Relaxed structures from a DFT study of the recoil ejection of Cl from the surface of Si(111), with one Cl on each top Si atom

They can include metastable forms, forms that only their symmetry keeps from distorting, and reference structures, such as a clean host or a free molecule. Many lattices were held, and may come from another functional. Learned potentials proposed many of the starting structures, and made any amorphous part.

A slab (9 Cl, 9 H and 54 Si atoms), relaxed in r2SCAN with the first 27 atoms held:
72
Lattice="11.531 0 0 -5.7655 9.9861 0 0 0 24.6" pbc="T T F"
H 1.921 1.11 2
H 5.765 1.11 2
H 9.609 1.11 2
H 0 4.439 2
H 3.843 4.439 2
H 7.687 4.439 2
H -1.922 7.767 2
H 1.921 7.767 2
H 5.765 7.767 2
Si 1.922 1.11 3.495
Si 5.766 1.11 3.495
Si 9.609 1.11 3.495
Si 0 4.438 3.495
Si 3.844 4.438 3.495
Si 7.687 4.438 3.495
Si -1.922 7.767 3.495
Si 1.922 7.767 3.495
Si 5.766 7.767 3.495
Si 0 0 4.28
Si 3.844 0 4.28
Si 7.687 0 4.28
Si -1.922 3.329 4.28
Si 1.922 3.329 4.28
Si 5.766 3.329 4.28
Si -3.844 6.657 4.28
Si 0 6.657 4.28
Si 3.844 6.657 4.28
Si 0 0 6.628
Si 3.844 0 6.628
Si 7.688 0 6.628
Si -1.922 3.329 6.628
Si 1.922 3.329 6.628
Si 5.766 3.329 6.628
Si -3.843 6.657 6.628
Si 0 6.658 6.628
Si 3.844 6.657 6.628
Si 0.001 2.219 7.415
Si 3.844 2.219 7.415
Si 7.688 2.219 7.415
Si -1.921 5.548 7.415
Si 1.923 5.548 7.415
Si 5.766 5.548 7.415
Si -3.843 8.876 7.415
Si 0.001 8.877 7.415
Si 3.844 8.876 7.415
Si 0.001 2.22 9.77
Si 3.844 2.219 9.77
Si 7.688 2.22 9.77
Si -1.921 5.548 9.771
Si 1.922 5.548 9.77
Si 5.766 5.548 9.77
Si -3.843 8.877 9.771
Si 0 8.877 9.77
Si 3.844 8.877 9.77
Si 1.923 1.109 10.541
Si 5.767 1.11 10.541
Si 9.61 1.11 10.541
Si 0.001 4.438 10.54
Si 3.845 4.438 10.541
Si 7.688 4.438 10.541
Si -1.921 7.767 10.541
Si 1.923 7.767 10.541
Si 5.766 7.767 10.541
Cl 1.924 1.109 12.602
Cl 5.767 1.109 12.602
Cl 9.61 1.109 12.602
Cl 0.002 4.438 12.602
Cl 3.846 4.438 12.603
Cl 7.689 4.438 12.603
Cl -1.92 7.767 12.603
Cl 1.924 7.768 12.602
Cl 5.766 7.767 12.603
